Relaxed surfaces of RuAsSe (Pc)

Miller indices refer to the conventional cell with roughly a = 6.1 Å, b = 6.1 Å, c = 6.2 Å, beta = 112.9°. A slab's termination, or an adsorbate's site, needn't be the most stable one. Unless it was free, the lattice is the bulk crystal's, which may come from another functional.

A (010) slab (8 As, 8 Ru and 8 Se atoms), relaxed in r2SCAN+rVV10:
24
Lattice="6.0873 0 0 2.4042 5.6812 0 0 0 25.1023" pbc="T T F"
Se 5.731 3.853 7.124
Se 1.17 0.743 7.24
Ru 5.124 1.712 8.085
Ru 3.481 4.043 8.077
As 2.856 1.837 8.82
As 7.294 4.964 8.76
As 6.06 2.132 10.219
As 4.062 4.674 10.19
Ru 2.153 1.18 11.022
Ru 6.301 4.487 11.027
Se 4.438 1.026 11.799
Se 2.429 3.575 11.768
Se 1.227 0.735 13.335
Se 5.64 3.867 13.303
Ru 5.098 1.646 14.076
Ru 3.355 4.02 14.08
As 2.86 1.834 14.912
As 7.262 4.973 14.883
As 6.092 2.123 16.342
As 4.058 4.677 16.282
Ru 2.279 1.203 17.025
Ru 6.326 4.552 17.017
Se 2.372 3.584 17.862
Se 4.529 1.012 17.978

A (100) slab (8 As, 8 Ru and 8 Se atoms), relaxed in r2SCAN+rVV10 with the first 12 atoms held:
24
Lattice="6.0912 0 0 0 6.169 0 0 0 23.9246" pbc="T T F"
Se 3.796 0.39 10.052
Se 2.296 3.474 10.052
Ru 4.573 2.652 10.407
Ru 1.518 5.736 10.407
As 0.712 1.835 11.109
As 5.379 4.919 11.109
Se 3.832 2.619 12.816
Se 2.26 5.703 12.816
Ru 1.51 1.861 13.495
Ru 4.581 4.946 13.495
As 5.418 0.992 13.884
As 0.673 4.077 13.884
Se 2.254 1.898 7.203
Se 3.837 4.983 7.203
Ru 4.518 1.084 7.954
Ru 1.573 4.169 7.954
As 0.679 0.27 8.261
As 5.412 3.354 8.261
Se 2.314 1.191 15.812
Se 3.778 4.276 15.812
Ru 4.644 0.397 15.984
Ru 1.447 3.481 15.984
As 5.414 2.533 16.571
As 0.677 5.618 16.571

A (001) slab (8 As, 8 Ru and 8 Se atoms), relaxed in r2SCAN+rVV10 with the first 12 atoms held:
24
Lattice="6.0912 0 0 0 6.0873 0 0 0 24.3294" pbc="T T F"
As 0.712 2.418 10.051
As 5.418 5.621 10.357
Ru 4.573 3.382 10.53
Ru 1.51 0.23 11.005
Se 2.296 4.03 11.149
Se 3.832 1.151 11.438
As 5.379 3.62 12.891
As 0.673 0.736 13.197
Ru 1.518 4.584 13.37
Ru 4.581 1.432 13.846
Se 3.796 5.232 13.989
Se 2.26 2.353 14.279
As 5.429 1.188 7.456
As 0.664 4.336 7.612
Ru 1.477 2.197 7.815
Se 3.783 2.92 8.158
Ru 4.669 5.204 8.191
Se 2.31 6.015 8.475
As 0.694 4.943 15.857
As 5.404 1.974 16.042
Ru 4.486 5.782 16.139
Ru 1.563 2.733 16.451
Se 2.249 0.441 16.972
Se 3.82 3.611 17.034
